Relaxed structures: GaAs/ZnS0.25Te0.75 on GaAs0.75Sb0.25(110)

Each layer is strained to the substrate's lattice, and an alloy is one quasirandom cell.

Bulk GaAs, strained in its (110) plane (GaAs), relaxed in r2SCAN+rVV10:
{"group": "Imm2", "cell": {"a": 3.955, "b": 4.077, "c": 5.766}, "sites": [["As", "2b", 0, 0.5, 0.4982], ["Ga", "2a", 0, 0, 0.2518]]}

A superlattice of the two layers (32 As, 32 Ga, 8 S, 24 Te and 32 Zn atoms), relaxed in r2SCAN:
128
Lattice="8.1544 0 0 0 11.532 0 0 0 32.8488" pbc="T T T"
As 2.042 4.363 1.026
As 6.114 4.366 0.999
As 2.043 10.104 0.963
Ga 0.008 5.724 1.137
Ga 4.071 5.741 1.114
As 6.111 10.121 1.051
Ga 0.009 11.465 1.132
Ga 4.067 11.472 1.165
As 0 1.509 3.006
As 4.077 1.511 3.031
Ga 2.04 2.921 3.006
Ga 6.115 2.928 2.988
As 4.08 7.263 3.022
As 8.152 7.261 3.031
Ga 2.038 8.665 2.961
Ga 6.117 8.675 3.013
Ga 0.002 0.027 4.98
Ga 4.076 0.024 4.991
As 2.038 4.369 4.995
As 6.117 4.368 4.985
Ga 0.003 5.787 5
Ga 4.076 5.786 4.994
As 2.039 10.133 4.957
As 6.117 10.137 4.989
As 0.004 1.483 6.965
As 4.075 1.484 6.965
Ga 2.039 2.905 6.969
Ga 6.117 2.899 6.958
As 0.003 7.256 6.965
As 4.076 7.254 6.965
Ga 2.039 8.68 6.955
Ga 6.117 8.672 6.961
Ga 0.002 0.026 8.95
Ga 4.076 0.023 8.938
As 6.118 4.369 8.932
Ga 0.003 5.787 8.937
Ga 4.076 5.786 8.941
As 6.117 10.142 8.931
As 2.038 4.362 8.954
As 2.039 10.133 8.952
As 4.085 1.486 10.907
As 8.148 1.48 10.938
Ga 2.038 2.892 10.933
Ga 6.117 2.921 10.917
As 4.086 7.258 10.91
As 8.146 7.257 10.903
Ga 2.038 8.661 10.936
Ga 6.117 8.691 10.906
Ga 0.009 0.02 12.93
Ga 4.071 0.034 12.886
As 2.041 4.399 12.888
As 6.114 4.381 12.902
Ga 0.009 5.807 12.88
Ga 4.069 5.818 12.897
As 2.044 10.142 12.921
As 6.113 10.129 12.9
Ga 6.118 2.779 14.771
Ga 2.033 2.901 14.816
Ga 6.121 8.536 14.779
As 0.042 1.467 14.913
As 4.034 1.469 14.859
As 0.04 7.219 14.873
As 4.037 7.213 14.914
Ga 2.032 8.667 14.884
Zn 3.889 11.478 16.725
S 2.007 4.216 16.838
Zn 0.165 5.713 16.751
Zn 3.893 5.68 16.795
Zn 0.172 0.083 16.903
Te 6.133 4.252 16.946
S 2.005 10.074 16.896
Te 6.135 10.126 16.868
Zn 1.905 2.849 18.8
S 0.106 1.324 18.947
Te 4.018 1.334 18.928
Te 0.081 7.196 18.923
Te 3.982 7.191 18.942
Zn 6.301 2.616 18.994
Zn 6.105 8.611 18.962
Zn 2.034 8.907 19.008
Zn 0.183 0.026 20.943
Te 2.017 4.194 21.065
Te 6.138 4.215 21.073
Zn 0.027 5.796 21.083
Zn 4.049 5.761 21.083
S 2 10.08 21.089
Te 6.138 10.107 21.077
Zn 3.88 11.439 21.085
Zn 6.136 2.792 23.242
Zn 6.137 8.662 23.244
Zn 2.02 8.907 23.229
Te 0.082 1.32 23.251
Te 4.001 1.35 23.253
Te 0.078 7.194 23.254
Te 4.01 7.197 23.26
Zn 2.021 3.007 23.403
S 2.01 4.243 25.385
Te 6.139 4.229 25.398
Zn 3.908 5.624 25.379
Zn 0.162 5.67 25.364
S 1.998 10.063 25.375
Te 6.138 10.091 25.393
Zn 3.896 11.385 25.364
Zn 0.162 11.509 25.506
Zn 1.909 2.863 27.309
S 0.109 1.339 27.438
Te 4.019 1.353 27.467
Zn 6.304 2.625 27.463
Te 0.084 7.194 27.475
Te 3.98 7.187 27.463
Zn 6.106 8.594 27.481
Zn 2.034 8.907 27.469
Zn 0.156 0.023 29.424
S 1.996 10.094 29.543
Te 2.008 4.178 29.585
Te 6.144 4.186 29.577
Zn 4.064 5.72 29.589
Zn 0.011 5.784 29.638
Te 6.138 10.088 29.602
Zn 3.897 11.43 29.62
Te 0.016 1.351 31.73
Te 4.052 7.222 31.73
Zn 2.03 8.921 31.666
Te 4.063 1.366 31.792
Te 0.024 7.231 31.785
Zn 2.027 2.972 31.918
Zn 6.128 2.969 31.884
Zn 6.118 8.802 31.892
